Relaxed crystal structures

Ag8Ga7MoTe4S12 (P1), relaxed in r2SCAN:
{"group": "P1", "cell": {"a": 8.349, "b": 8.336, "c": 10.874, "alpha": 88.37, "beta": 88.57, "gamma": 88.08}, "sites": [["Ag", "1a", 0.365, 0.365, 0.143], ["Ag", "1a", 0.8675, 0.8718, 0.1446], ["Ag", "1a", 0.1441, 0.1526, 0.8516], ["Ag", "1a", 0.6337, 0.6315, 0.8619], ["Ag", "1a", 0.3663, 0.856, 0.642], ["Ag", "1a", 0.8541, 0.3672, 0.6411], ["Ag", "1a", 0.6246, 0.1422, 0.3637], ["Ag", "1a", 0.1377, 0.6357, 0.3587], ["Ga", "1a", 0.3602, 0.9069, 0.1298], ["Ga", "1a", 0.8633, 0.4036, 0.131], ["Ga", "1a", 0.605, 0.1353, 0.8732], ["Ga", "1a", 0.0901, 0.6483, 0.8755], ["Ga", "1a", 0.8614, 0.9054, 0.6306], ["Mo", "1a", 0.3575, 0.4166, 0.6365], ["Ga", "1a", 0.6028, 0.6465, 0.3643], ["Ga", "1a", 0.0992, 0.1398, 0.3745], ["Te", "1a", 0.3495, 0.6503, 0.0023], ["Te", "1a", 0.864, 0.15, -0.0012], ["Te", "1a", 0.3487, 0.1526, 0.5119], ["Te", "1a", 0.8541, 0.6501, 0.4998], ["S", "1a", 0.3787, 0.1274, -0.0007], ["S", "1a", 0.8701, 0.6309, 0.0057], ["S", "1a", 0.3809, 0.6272, 0.4946], ["S", "1a", 0.8719, 0.1275, 0.5008], ["S", "1a", 0.5861, 0.8808, 0.2483], ["S", "1a", 0.0863, 0.3709, 0.2519], ["S", "1a", 0.631, 0.9123, 0.7517], ["S", "1a", 0.1193, 0.4296, 0.7475], ["S", "1a", 0.5824, 0.3695, 0.7554], ["S", "1a", 0.0855, 0.8779, 0.7514], ["S", "1a", 0.1318, 0.9164, 0.253], ["S", "1a", 0.6316, 0.4178, 0.2495]]}

Ag7Ga8MoTe4S12 (P1), relaxed in r2SCAN:
{"group": "P1", "cell": {"a": 8.37, "b": 8.368, "c": 10.785, "alpha": 88.52, "beta": 87.91, "gamma": 86.82}, "sites": [["Mo", "1a", 0.3633, 0.3648, 0.1666], ["Ag", "1a", 0.8677, 0.8689, 0.1449], ["Ag", "1a", 0.1423, 0.1342, 0.8565], ["Ag", "1a", 0.6348, 0.6311, 0.8587], ["Ag", "1a", 0.3623, 0.8737, 0.6476], ["Ag", "1a", 0.8632, 0.377, 0.6389], ["Ag", "1a", 0.6336, 0.135, 0.3541], ["Ag", "1a", 0.1679, 0.6163, 0.3442], ["Ga", "1a", 0.36, 0.9074, 0.1297], ["Ga", "1a", 0.8571, 0.4027, 0.1227], ["Ga", "1a", 0.5956, 0.1391, 0.8697], ["Ga", "1a", 0.0971, 0.6404, 0.8707], ["Ga", "1a", 0.8594, 0.902, 0.6277], ["Ga", "1a", 0.3606, 0.4054, 0.6299], ["Ga", "1a", 0.6009, 0.6437, 0.3735], ["Ga", "1a", 0.0934, 0.1339, 0.3734], ["Te", "1a", 0.3507, 0.6457, 0.0039], ["Te", "1a", 0.8522, 0.1461, -0.0039], ["Te", "1a", 0.3503, 0.1505, 0.4995], ["Te", "1a", 0.8664, 0.6516, 0.4896], ["S", "1a", 0.3736, 0.1361, 0.0054], ["S", "1a", 0.8733, 0.6292, 0.0003], ["S", "1a", 0.3799, 0.6313, 0.5057], ["S", "1a", 0.869, 0.1286, 0.5018], ["S", "1a", 0.5839, 0.8706, 0.2485], ["S", "1a", 0.0771, 0.3618, 0.247], ["S", "1a", 0.6284, 0.9124, 0.7513], ["S", "1a", 0.1284, 0.4165, 0.7507], ["S", "1a", 0.5838, 0.3695, 0.7486], ["S", "1a", 0.0809, 0.8713, 0.7504], ["S", "1a", 0.1303, 0.9107, 0.2533], ["S", "1a", 0.6299, 0.4191, 0.251]]}

Ag7Ga8MoTe4S12 (P1), relaxed in r2SCANh:
{"group": "P1", "cell": {"a": 8.397, "b": 8.413, "c": 10.682, "alpha": 88.5, "beta": 87.77, "gamma": 86.91}, "sites": [["Mo", "1a", 0.362, 0.3693, 0.1714], ["Ag", "1a", 0.8663, 0.8732, 0.1449], ["Ag", "1a", 0.1482, 0.1302, 0.8566], ["Ag", "1a", 0.6377, 0.6285, 0.8594], ["Ag", "1a", 0.3603, 0.8781, 0.6483], ["Ag", "1a", 0.8625, 0.3797, 0.6391], ["Ag", "1a", 0.637, 0.1303, 0.356], ["Ag", "1a", 0.1676, 0.6173, 0.3472], ["Ga", "1a", 0.3592, 0.9074, 0.1291], ["Ga", "1a", 0.8572, 0.4026, 0.1216], ["Ga", "1a", 0.5966, 0.1386, 0.8689], ["Ga", "1a", 0.0973, 0.6394, 0.8698], ["Ga", "1a", 0.8579, 0.9025, 0.6277], ["Ga", "1a", 0.3598, 0.406, 0.6301], ["Ga", "1a", 0.5998, 0.6428, 0.3724], ["Ga", "1a", 0.0941, 0.1337, 0.3719], ["Te", "1a", 0.3502, 0.6482, 0.0024], ["Te", "1a", 0.8534, 0.1486, -0.0063], ["Te", "1a", 0.3494, 0.1533, 0.4983], ["Te", "1a", 0.864, 0.6542, 0.4886], ["S", "1a", 0.3772, 0.1362, 0.0071], ["S", "1a", 0.8754, 0.6295, 0.0013], ["S", "1a", 0.3818, 0.6318, 0.5074], ["S", "1a", 0.8717, 0.1282, 0.5024], ["S", "1a", 0.5815, 0.8691, 0.2479], ["S", "1a", 0.0743, 0.3623, 0.2474], ["S", "1a", 0.6284, 0.9124, 0.7519], ["S", "1a", 0.1289, 0.4157, 0.7514], ["S", "1a", 0.582, 0.3683, 0.7483], ["S", "1a", 0.0781, 0.8693, 0.7501], ["S", "1a", 0.1307, 0.9111, 0.2531], ["S", "1a", 0.6324, 0.4174, 0.252]]}

Ag7ZnGa7TcTe4S12 (P1), relaxed in r2SCAN:
{"group": "P1", "cell": {"a": 8.339, "b": 8.351, "c": 10.843, "alpha": 88.32, "beta": 88.5, "gamma": 87.43}, "sites": [["Tc", "1a", 0.371, 0.3608, 0.1537], ["Ag", "1a", 0.8627, 0.862, 0.146], ["Ag", "1a", 0.1394, 0.1322, 0.8568], ["Ag", "1a", 0.6322, 0.6354, 0.8565], ["Ag", "1a", 0.3653, 0.8653, 0.6432], ["Ag", "1a", 0.8644, 0.3696, 0.6401], ["Ag", "1a", 0.6325, 0.1402, 0.3508], ["Ag", "1a", 0.1351, 0.629, 0.3603], ["Ga", "1a", 0.3638, 0.9071, 0.1364], ["Ga", "1a", 0.8579, 0.4001, 0.1226], ["Ga", "1a", 0.6007, 0.1421, 0.8679], ["Ga", "1a", 0.0939, 0.6374, 0.8696], ["Ga", "1a", 0.862, 0.8991, 0.6273], ["Ga", "1a", 0.3561, 0.4085, 0.629], ["Zn", "1a", 0.59, 0.6464, 0.3755], ["Ga", "1a", 0.0963, 0.1346, 0.3749], ["Te", "1a", 0.3502, 0.6483, 0.0043], ["Te", "1a", 0.8558, 0.1428, -0.002], ["Te", "1a", 0.3533, 0.1497, 0.5013], ["Te", "1a", 0.8516, 0.6489, 0.498], ["S", "1a", 0.376, 0.1312, 0.0025], ["S", "1a", 0.8726, 0.6269, -0.0003], ["S", "1a", 0.3682, 0.6277, 0.5045], ["S", "1a", 0.871, 0.1272, 0.5001], ["S", "1a", 0.5847, 0.876, 0.2499], ["S", "1a", 0.0863, 0.3665, 0.2465], ["S", "1a", 0.6295, 0.9167, 0.7509], ["S", "1a", 0.1283, 0.4126, 0.7539], ["S", "1a", 0.5829, 0.3722, 0.7487], ["S", "1a", 0.0846, 0.8704, 0.752], ["S", "1a", 0.1286, 0.9146, 0.2516], ["S", "1a", 0.6311, 0.4188, 0.2474]]}

Ag7Ga8RuTe4S12 (P1), relaxed in r2SCAN:
{"group": "P1", "cell": {"a": 8.282, "b": 8.311, "c": 10.864, "alpha": 88.68, "beta": 88.25, "gamma": 87.66}, "sites": [["Ru", "1a", 0.3599, 0.3737, 0.1405], ["Ag", "1a", 0.8636, 0.8677, 0.1436], ["Ag", "1a", 0.144, 0.1357, 0.8603], ["Ag", "1a", 0.6356, 0.6369, 0.8579], ["Ag", "1a", 0.3615, 0.8675, 0.6436], ["Ag", "1a", 0.8626, 0.37, 0.6414], ["Ag", "1a", 0.6375, 0.1367, 0.3551], ["Ag", "1a", 0.143, 0.6273, 0.3514], ["Ga", "1a", 0.3593, 0.9065, 0.1296], ["Ga", "1a", 0.8581, 0.4026, 0.1274], ["Ga", "1a", 0.5946, 0.1426, 0.8711], ["Ga", "1a", 0.0965, 0.6394, 0.8706], ["Ga", "1a", 0.859, 0.9039, 0.6283], ["Ga", "1a", 0.3594, 0.404, 0.6287], ["Ga", "1a", 0.5953, 0.6381, 0.3696], ["Ga", "1a", 0.0972, 0.1397, 0.371], ["Te", "1a", 0.3527, 0.6433, 0.0027], ["Te", "1a", 0.8537, 0.1467, -0.0021], ["Te", "1a", 0.3538, 0.1475, 0.4996], ["Te", "1a", 0.8559, 0.648, 0.4954], ["S", "1a", 0.3755, 0.1405, 0.0096], ["S", "1a", 0.8733, 0.6271, 0.0012], ["S", "1a", 0.3735, 0.6276, 0.5013], ["S", "1a", 0.8726, 0.1281, 0.5003], ["S", "1a", 0.583, 0.8701, 0.2503], ["S", "1a", 0.0934, 0.3669, 0.2427], ["S", "1a", 0.6266, 0.9161, 0.751], ["S", "1a", 0.1276, 0.4147, 0.7504], ["S", "1a", 0.583, 0.3726, 0.7496], ["S", "1a", 0.0819, 0.8721, 0.7514], ["S", "1a", 0.1282, 0.9142, 0.2519], ["S", "1a", 0.6171, 0.4139, 0.2454]]}

Ag7ZnGa7RhTe4S12 (P1), relaxed in r2SCAN:
{"group": "P1", "cell": {"a": 8.406, "b": 8.309, "c": 10.508, "alpha": 87.69, "beta": 87.75, "gamma": 86.81}, "sites": [["Rh", "1a", 0.3489, 0.376, 0.2057], ["Ag", "1a", 0.8594, 0.8799, 0.1398], ["Ag", "1a", 0.1665, 0.1168, 0.8598], ["Ag", "1a", 0.6208, 0.6318, 0.8568], ["Ag", "1a", 0.3646, 0.9105, 0.6246], ["Ag", "1a", 0.8583, 0.3839, 0.6533], ["Ag", "1a", 0.6804, 0.1172, 0.3375], ["Ag", "1a", 0.1504, 0.6073, 0.3597], ["Ga", "1a", 0.3592, 0.904, 0.1385], ["Ga", "1a", 0.8428, 0.4075, 0.1117], ["Ga", "1a", 0.5846, 0.1443, 0.8766], ["Ga", "1a", 0.1055, 0.6299, 0.8758], ["Ga", "1a", 0.8597, 0.8977, 0.636], ["Ga", "1a", 0.3515, 0.4192, 0.622], ["Zn", "1a", 0.597, 0.6373, 0.3737], ["Ga", "1a", 0.0805, 0.1339, 0.3687], ["Te", "1a", 0.3516, 0.619, 0.0268], ["Te", "1a", 0.8567, 0.1539, -0.0197], ["Te", "1a", 0.3578, 0.19, 0.4532], ["Te", "1a", 0.8581, 0.6537, 0.4957], ["S", "1a", 0.3729, 0.1464, 0.0247], ["S", "1a", 0.8693, 0.6388, -0.0079], ["S", "1a", 0.3711, 0.6488, 0.5044], ["S", "1a", 0.8728, 0.1337, 0.5135], ["S", "1a", 0.5837, 0.8696, 0.2475], ["S", "1a", 0.0682, 0.3698, 0.2403], ["S", "1a", 0.616, 0.9192, 0.7527], ["S", "1a", 0.1307, 0.4052, 0.7544], ["S", "1a", 0.5714, 0.3709, 0.7449], ["S", "1a", 0.0937, 0.8664, 0.751], ["S", "1a", 0.1205, 0.9085, 0.2531], ["S", "1a", 0.6231, 0.41, 0.2479]]}

Ag7ZnGa7ReTe4S12 (P1), relaxed in r2SCAN:
{"group": "P1", "cell": {"a": 8.272, "b": 8.237, "c": 10.921, "alpha": 88.99, "beta": 88.57, "gamma": 87.45}, "sites": [["Re", "1a", 0.3632, 0.3706, 0.1498], ["Ag", "1a", 0.86, 0.8681, 0.1469], ["Ag", "1a", 0.1534, 0.1326, 0.8647], ["Ag", "1a", 0.6326, 0.6398, 0.8571], ["Ag", "1a", 0.3608, 0.8662, 0.6471], ["Ag", "1a", 0.8612, 0.3731, 0.6407], ["Ag", "1a", 0.6333, 0.1421, 0.3507], ["Ag", "1a", 0.1475, 0.6152, 0.3551], ["Ga", "1a", 0.3632, 0.9053, 0.1384], ["Ga", "1a", 0.8565, 0.4035, 0.1226], ["Ga", "1a", 0.6002, 0.1468, 0.8701], ["Ga", "1a", 0.0945, 0.6344, 0.8703], ["Ga", "1a", 0.8626, 0.8981, 0.6257], ["Ga", "1a", 0.3554, 0.4058, 0.6284], ["Zn", "1a", 0.5897, 0.6403, 0.3737], ["Ga", "1a", 0.0968, 0.1345, 0.3729], ["Te", "1a", 0.3534, 0.6292, 0.0083], ["Te", "1a", 0.8597, 0.1433, -0.0035], ["Te", "1a", 0.354, 0.1446, 0.5008], ["Te", "1a", 0.8587, 0.6447, 0.4913], ["S", "1a", 0.3809, 0.1526, 0.0191], ["S", "1a", 0.8724, 0.6298, -0.0002], ["S", "1a", 0.3708, 0.6271, 0.5065], ["S", "1a", 0.8698, 0.128, 0.4986], ["S", "1a", 0.5848, 0.8722, 0.2522], ["S", "1a", 0.1053, 0.3643, 0.2354], ["S", "1a", 0.628, 0.9168, 0.7505], ["S", "1a", 0.1268, 0.4074, 0.7527], ["S", "1a", 0.5827, 0.3745, 0.7485], ["S", "1a", 0.0836, 0.8712, 0.7553], ["S", "1a", 0.1276, 0.9083, 0.253], ["S", "1a", 0.6118, 0.4119, 0.2386]]}

Ag7ZnGa7MoTe4S12 (P1), relaxed in r2SCAN:
{"group": "P1", "cell": {"a": 8.472, "b": 8.357, "c": 10.557, "alpha": 87.64, "beta": 87.87, "gamma": 86.81}, "sites": [["Mo", "1a", 0.3613, 0.3678, 0.2048], ["Ag", "1a", 0.8627, 0.8745, 0.1426], ["Ag", "1a", 0.1583, 0.1217, 0.8587], ["Ag", "1a", 0.6249, 0.6318, 0.8588], ["Ag", "1a", 0.3677, 0.9009, 0.6305], ["Ag", "1a", 0.8629, 0.3796, 0.6486], ["Ag", "1a", 0.6698, 0.1194, 0.3408], ["Ag", "1a", 0.1478, 0.62, 0.3605], ["Ga", "1a", 0.3624, 0.9058, 0.136], ["Ga", "1a", 0.8523, 0.4047, 0.1129], ["Ga", "1a", 0.5911, 0.1427, 0.8726], ["Ga", "1a", 0.1037, 0.6341, 0.873], ["Ga", "1a", 0.8616, 0.897, 0.6344], ["Ga", "1a", 0.3553, 0.4196, 0.6264], ["Zn", "1a", 0.5977, 0.6431, 0.3772], ["Ga", "1a", 0.084, 0.1326, 0.3711], ["Te", "1a", 0.3506, 0.6312, 0.0198], ["Te", "1a", 0.8566, 0.1505, -0.0152], ["Te", "1a", 0.3565, 0.1835, 0.4659], ["Te", "1a", 0.8583, 0.6537, 0.4967], ["S", "1a", 0.3758, 0.1406, 0.0151], ["S", "1a", 0.8726, 0.6359, -0.0064], ["S", "1a", 0.3731, 0.6454, 0.506], ["S", "1a", 0.873, 0.1309, 0.5105], ["S", "1a", 0.5848, 0.8707, 0.2463], ["S", "1a", 0.0678, 0.3678, 0.2446], ["S", "1a", 0.6225, 0.9181, 0.7521], ["S", "1a", 0.1324, 0.4094, 0.7545], ["S", "1a", 0.577, 0.3716, 0.7458], ["S", "1a", 0.0924, 0.8689, 0.75], ["S", "1a", 0.1255, 0.9119, 0.2514], ["S", "1a", 0.639, 0.4142, 0.2513]]}

Ag7CdZnGa7Te4S12 (P1), no spin, relaxed in r2SCAN:
{"group": "P1", "cell": {"a": 8.354, "b": 8.365, "c": 10.85, "alpha": 88.51, "beta": 88.34, "gamma": 87.91}, "sites": [["Cd", "1a", 0.3671, 0.377, 0.1364], ["Ag", "1a", 0.8591, 0.8679, 0.1445], ["Ag", "1a", 0.1408, 0.1298, 0.8552], ["Ag", "1a", 0.644, 0.6342, 0.8523], ["Ag", "1a", 0.3641, 0.8684, 0.64], ["Ag", "1a", 0.8636, 0.3738, 0.6411], ["Ag", "1a", 0.6428, 0.13, 0.3552], ["Ag", "1a", 0.1312, 0.6397, 0.3656], ["Ga", "1a", 0.363, 0.9084, 0.1366], ["Ga", "1a", 0.8572, 0.4004, 0.1243], ["Ga", "1a", 0.6021, 0.142, 0.8664], ["Ga", "1a", 0.0914, 0.6383, 0.8672], ["Ga", "1a", 0.8614, 0.9009, 0.6257], ["Ga", "1a", 0.3552, 0.4085, 0.6283], ["Zn", "1a", 0.5882, 0.6403, 0.372], ["Ga", "1a", 0.0993, 0.1384, 0.3733], ["Te", "1a", 0.3532, 0.6613, -0.0076], ["Te", "1a", 0.8568, 0.1455, -0.0041], ["Te", "1a", 0.3561, 0.1511, 0.4989], ["Te", "1a", 0.8465, 0.6503, 0.4977], ["S", "1a", 0.3769, 0.128, -0.0003], ["S", "1a", 0.8742, 0.6276, 0.0014], ["S", "1a", 0.3682, 0.6273, 0.5042], ["S", "1a", 0.8764, 0.1295, 0.5015], ["S", "1a", 0.5824, 0.8726, 0.2496], ["S", "1a", 0.0849, 0.3718, 0.2482], ["S", "1a", 0.6292, 0.9177, 0.7488], ["S", "1a", 0.1277, 0.4118, 0.7539], ["S", "1a", 0.5813, 0.372, 0.7485], ["S", "1a", 0.083, 0.8698, 0.7494], ["S", "1a", 0.127, 0.9178, 0.2499], ["S", "1a", 0.6303, 0.41, 0.2489]]}
